Relaxed point defects in TiSn2O6 (P42/mnm)

Each is one defect in a periodic cell, named by the atoms that it adds and removes. Nearby atoms may have rearranged, and its site needn't be the most stable one. Unless it was free, the lattice is the bulk crystal's, which may come from another functional.

Ga in place of one Sn atom (GaO60Sn19Ti10, charge +1), loosely relaxed in HSE06:
90
Lattice="-4.7041 0 -9.3826 -4.7041 -9.4083 0 -9.4083 4.7041 0" pbc="T T T"
O -15.526 -6.081 -9.362
O -10.802 -6.091 -9.363
O -17.384 -3.282 -9.375
O -12.74 1.434 -9.365
Ti -4.686 -0.009 -9.298
O -8.03 1.407 -9.349
Sn -16.348 -2.267 -7.957
O -8.492 -5.657 -7.871
O -13.216 -5.565 -7.88
O -15.035 -3.8 -7.852
O -10.279 -3.816 -7.895
O -13.236 -0.908 -7.875
O -8.509 -0.912 -7.909
O -15.035 0.846 -7.875
O -10.345 0.895 -7.884
O -10.317 -8.469 -7.847
Sn -11.776 -7.034 -7.802
Sn -7.061 -2.375 -7.848
Sn -11.753 -2.35 -7.843
Sn -11.798 2.405 -7.801
O -13.284 3.838 -7.834
Sn -9.397 -4.73 -6.261
Sn -14.113 -0.018 -6.257
Sn -9.386 -0.024 -6.296
Ga -5.03 -0.013 -6.332
O -6.269 -6.288 -6.205
O -10.882 -6.14 -6.187
Sn -14.097 -4.679 -6.235
O -7.962 -3.263 -6.215
O -12.631 -3.247 -6.211
O -10.851 -1.452 -6.213
O -6.168 -1.491 -6.207
O -12.681 1.5 -6.157
O -7.997 1.471 -6.205
O -10.81 3.234 -6.196
O -8.007 -8.647 -5.602
O -3.598 -0.513 -4.881
O -13.168 -5.652 -4.68
O -8.461 -5.729 -4.713
O -10.336 -3.76 -4.698
O -5.695 -3.816 -4.716
Ti -11.725 -2.376 -4.713
Ti -7.065 -2.368 -4.72
O -13.173 -0.97 -4.712
O -8.445 -0.952 -4.707
O -10.34 0.934 -4.7
O -5.772 0.913 -4.743
Ti -11.592 2.276 -4.724
Ti -7.07 2.345 -4.689
Ti -7.02 -7.089 -4.567
O -15.009 -3.721 -4.649
O -3.289 -3.159 -3.256
O -10.848 -6.177 -3.187
O -6.163 -6.179 -3.156
Sn -4.679 -4.693 -3.156
O -12.631 -3.258 -3.213
O -7.941 -3.259 -3.194
O -6.093 -1.477 -3.238
O -10.845 -1.439 -3.221
Sn -4.778 0.101 -3.156
O -7.977 1.477 -3.168
O -10.857 3.255 -3.207
O -7.985 -7.919 -3.103
Sn -14.095 -4.702 -3.098
Sn -9.39 -4.731 -3.14
Sn -9.368 -0.022 -3.124
Sn -11.758 -2.362 -1.613
Sn -7.031 -2.355 -1.581
Sn -2.379 -2.311 -1.584
O -3.832 -0.849 -1.553
O -5.59 -8.506 -1.484
Sn -7.04 -7.078 -1.5
O -8.5 -5.603 -1.49
O -3.798 -5.601 -1.539
O -10.297 -3.813 -1.525
O -5.592 -3.822 -1.524
O -8.455 -0.874 -1.51
O -10.308 0.915 -1.529
O -5.65 0.915 -1.495
Sn -7.069 2.391 -1.549
O -8.502 3.832 -1.479
O -10.762 -1.372 -0.107
Ti -9.392 -4.71 -0.017
Ti -4.714 -4.703 -0.02
O -8.008 -3.296 -0.016
O -3.305 -3.312 -0.033
O -6.092 -1.41 -0.016
O -1.404 -1.402 -0.006
Ti -4.721 0.017 -0.01
Ti -9.381 0.061 -0.037

Ga in place of one Sn atom (GaO60Sn19Ti10, charge -1), loosely relaxed in HSE06:
90
Lattice="-4.7041 0 -9.3826 -4.7041 -9.4083 0 -9.4083 4.7041 0" pbc="T T T"
O -15.516 -6.102 -9.38
O -10.793 -6.11 -9.379
Ti -14.106 -4.72 -9.374
O -17.413 -3.311 -9.379
O -8.01 -3.296 -9.375
O -15.515 -1.411 -9.371
Ti -4.707 -0.004 -9.29
O -13.197 -5.612 -7.884
O -8.507 -5.606 -7.879
O -15.004 -3.826 -7.865
O -10.302 -3.803 -7.88
O -13.221 -0.903 -7.883
O -8.522 -0.887 -7.882
O -15.012 0.903 -7.882
O -10.324 0.904 -7.896
O -10.288 -8.533 -7.836
Sn -11.733 -7.081 -7.82
Sn -16.479 -2.386 -7.807
Sn -11.759 -2.352 -7.828
Sn -7.043 -2.321 -7.814
Sn -11.789 2.364 -7.819
O -13.235 3.816 -7.838
Sn -9.4 -4.7 -6.253
Sn -14.124 -0.008 -6.257
Sn -9.429 0.023 -6.26
Ga -4.706 -0.004 -6.253
O -7.98 -7.99 -6.184
O -10.866 -6.142 -6.202
Sn -14.094 -4.732 -6.238
O -12.652 -3.257 -6.2
O -7.951 -3.239 -6.205
O -15.572 -1.467 -6.203
O -10.869 -1.451 -6.201
O -6.133 -1.426 -6.188
O -12.658 1.433 -6.201
O -7.968 1.469 -6.203
O -10.855 3.233 -6.2
Ti -7.095 -7.119 -4.729
O -13.152 -5.661 -4.675
O -8.457 -5.662 -4.699
O -15.063 -3.768 -4.687
O -5.655 -3.751 -4.699
O -10.357 -3.75 -4.69
Ti -11.763 -2.358 -4.688
Ti -7.019 -2.3 -4.735
O -13.165 -0.963 -4.695
O -8.456 -0.942 -4.706
O -3.765 -0.947 -4.745
O -5.649 0.945 -4.748
O -10.372 0.953 -4.69
Ti -7.003 2.306 -4.703
Ti -11.819 2.4 -4.702
O -7.957 -7.961 -3.191
O -10.84 -6.165 -3.189
O -6.162 -6.166 -3.191
O -12.654 -3.25 -3.183
O -3.27 -3.252 -3.187
O -7.947 -3.248 -3.192
O -10.86 -1.461 -3.184
O -6.162 -1.447 -3.191
Sn -4.71 0.003 -3.183
O -7.939 1.443 -3.191
O -10.883 3.25 -3.188
Sn -14.107 -4.72 -3.107
Sn -9.386 -4.703 -3.13
Sn -4.721 -4.717 -3.134
Sn -9.415 0.01 -3.142
Sn -7.033 -7.065 -1.569
Sn -11.757 -2.36 -1.555
Sn -7.067 -2.357 -1.573
Sn -2.366 -2.351 -1.565
Sn -7.06 2.361 -1.568
O -5.597 -8.517 -1.495
O -8.501 -5.611 -1.497
O -3.8 -5.6 -1.504
O -10.297 -3.812 -1.503
O -5.602 -3.808 -1.5
O -8.522 -0.896 -1.511
O -3.821 -0.893 -1.528
O -10.32 0.893 -1.506
O -5.601 0.9 -1.523
O -8.507 3.799 -1.493
Ti -4.694 -4.703 0
O -8.011 -3.305 0
O -6.11 -1.401 -0.012
O -1.408 -1.398 -0.005
Ti -9.417 -0.002 -0.004
Ti -4.709 0.01 -0.022
O -8.017 1.398 -0.005
O -3.297 1.392 -0.005

Ga in place of one Sn atom (GaO60Sn19Ti10, atomic moments summing to 0.8 μB), loosely relaxed in HSE06:
90
Lattice="-4.7041 0 -9.3826 -4.7041 -9.4083 0 -9.4083 4.7041 0" pbc="T T T"
O -10.805 -6.103 -9.371
O -7.996 -3.31 -9.367
O -15.522 -1.403 -9.374
Ti -14.117 -0.014 -9.381
O -8.011 1.399 -9.376
Ti -4.705 -0.009 -9.301
O -13.208 -5.606 -7.87
O -8.524 -5.605 -7.869
O -15.036 -3.813 -7.894
O -10.303 -3.802 -7.874
O -13.221 -0.908 -7.881
O -8.508 -0.887 -7.872
O -14.998 0.907 -7.876
O -10.307 0.891 -7.878
O -13.202 3.794 -7.869
O -10.275 -8.548 -7.835
Sn -11.723 -7.088 -7.813
Sn -16.505 -2.373 -7.815
Sn -11.762 -2.359 -7.828
Sn -7.031 -2.319 -7.811
Sn -11.764 2.344 -7.832
Sn -14.153 -4.679 -6.27
Sn -9.403 -4.687 -6.25
Ga -4.622 -0.081 -6.316
Sn -14.12 -0.011 -6.255
O -8.008 -7.99 -6.171
O -10.87 -6.15 -6.176
O -12.67 -3.259 -6.2
O -7.94 -3.234 -6.205
O -15.581 -1.471 -6.208
O -10.875 -1.456 -6.198
O -6.118 -1.405 -6.172
Sn -9.417 0.002 -6.245
O -12.647 1.431 -6.204
O -7.956 1.467 -6.178
O -10.851 3.237 -6.205
O -5.629 0.933 -4.778
Ti -7.099 -7.086 -4.729
Ti -11.887 -6.918 -4.699
O -8.456 -5.651 -4.7
O -13.198 -5.622 -4.681
O -15.082 -3.755 -4.687
O -5.653 -3.753 -4.698
O -10.368 -3.75 -4.694
Ti -11.773 -2.351 -4.69
Ti -7.012 -2.319 -4.735
O -13.171 -0.965 -4.695
O -8.448 -0.953 -4.701
O -3.753 -0.955 -4.748
O -10.36 0.954 -4.687
Ti -11.797 2.367 -4.705
O -7.981 -7.961 -3.199
O -10.846 -6.171 -3.22
O -6.173 -6.171 -3.185
O -12.67 -3.253 -3.184
O -3.263 -3.251 -3.187
O -7.935 -3.241 -3.192
O -10.867 -1.465 -3.188
O -6.148 -1.425 -3.202
O -7.926 1.442 -3.22
O -10.88 3.256 -3.185
Sn -14.157 -4.674 -3.086
Sn -9.393 -4.686 -3.139
Sn -4.721 -4.72 -3.134
Sn -4.626 -0.076 -3.126
Sn -9.406 -0.009 -3.146
Sn -7.055 -7.051 -1.557
Sn -11.759 -2.362 -1.556
Sn -7.061 -2.352 -1.57
Sn -2.337 -2.379 -1.556
Sn -7.049 2.348 -1.576
O -5.626 -8.509 -1.475
O -8.514 -5.605 -1.513
O -3.808 -5.603 -1.505
O -10.304 -3.815 -1.509
O -5.597 -3.801 -1.504
O -8.514 -0.9 -1.515
O -3.785 -0.923 -1.481
O -10.296 0.883 -1.515
O -5.579 0.88 -1.536
O -8.506 3.802 -1.517
O -10.794 -6.12 -0.011
Ti -9.393 -4.727 0
Ti -4.694 -4.697 -0.003
O -12.723 -3.309 -0.003
O -8.01 -3.312 -0.004
O -6.107 -1.399 -0.008
O -1.386 -1.412 -0.002
Ti -4.713 0.01 0.001
O -7.999 1.384 -0.016
